Computed properties of Ba2La2O2Se3 (C2/m)

This crystal was derived from Sr2Bi2O2S3 (C2/m; itself a constructed crystal) by replacing Bi by La, then replacing Sr by Ba, then replacing S by Se.

Method
Our DFT code relaxed the cell in r2SCAN, with our DFT code's soft PAW datasets, plane waves to 500 eV, Gaussian smearing of 0.02 eV. That geometry also served for the hybrid DSH+SOC (our DFT code). A copy was also relaxed with the hybrid HSE06 (our DFT code) and PBEsol (our DFT code).

Computing times, on virtual CPUs of a shared AMD EPYC server
Method | k-points | One run
r2SCAN (our DFT code) | 6×6×6 | 2 min on 1 CPU
PBEsol (our DFT code) | 6×6×6 | 75 s on 1 CPU
r2SCAN+D3(BJ)-ATM (our DFT code) | 6×6×6 | 70 s on 1 CPU
TM (VASP) | 6×6×6 | not given
DSH+SOC (our DFT code) | 3×3×3 | 3.3 min on 4 CPUs
HSE06 (our DFT code) | 4×4×4 | 77 s on 2 CPUs
One run is the wall time to compute the 9-atom cell from scratch, at fixed geometry with those k-points, plus any analysis of its bands, orbitals and charges, which differs between methods. One run of DSH+SOC (our DFT code) leaves out the run for its permittivity. Semilocal runs correct the energies, forces and stresses of HSE06 (our DFT code) for a coarse k-mesh, and a single run's time leaves them out.

DSH is the doubly screened hybrid on PBE, with full exact exchange at short range, a share 1/ε∞ at long range, and a range that follows from the valence electrons' density. By the cell's electronic permittivity in r2SCAN, 1/ε∞ is 20.1%. The HSE06 k-mesh is coarse, which can put its gap about 0.05 eV off.

Properties
Band gap (eV): r2SCAN gives 2.33, HSE06 gives 2.75, PBEsol gives 1.83, DSH+SOC gives 3.21
Formation energy (eV/atom): r2SCAN gives −2.796, HSE06 gives −2.678, PBEsol gives −2.514
Volume per atom (Å³): r2SCAN gives 27.96, HSE06 gives 27.97, PBEsol gives 26.80
Mean static permittivity: r2SCAN gives 15.1, PBEsol gives 16.0
Bulk modulus (GPa): HSE06 gives 42, PBEsol gives 45
Harmonic-mean electron mass (m_e): r2SCAN gives 0.667, HSE06 gives 0.609, PBEsol gives 0.622
Mean electronic permittivity: r2SCAN gives 4.98, PBEsol gives 5.70

In r2SCAN the gap is indirect; the valence edge is mainly Se p; the conduction edge is mainly La d.

Stability
At 0 K, r2SCAN finds no imaginary vibration at the zone centre.

Structure
Monoclinic, C2/m (No. 12), with a = 14.194 Å, b = 4.336 Å, c = 9.817 Å, β = 123.6°
O 4i (0.3126, 0, 0.656)
Se 2a (0, 0, 0), 4i (0.3649, 0, 0.249)
Ba 4i (0.1018, 0, 0.398)
La 4i (0.6840, 0, 0.125)

Ba has 3 O at 2.64 to 2.68 and 1 Se at 3.33 Å; La has 1 O at 2.12 and 4 Se at 3.05 to 3.08 Å.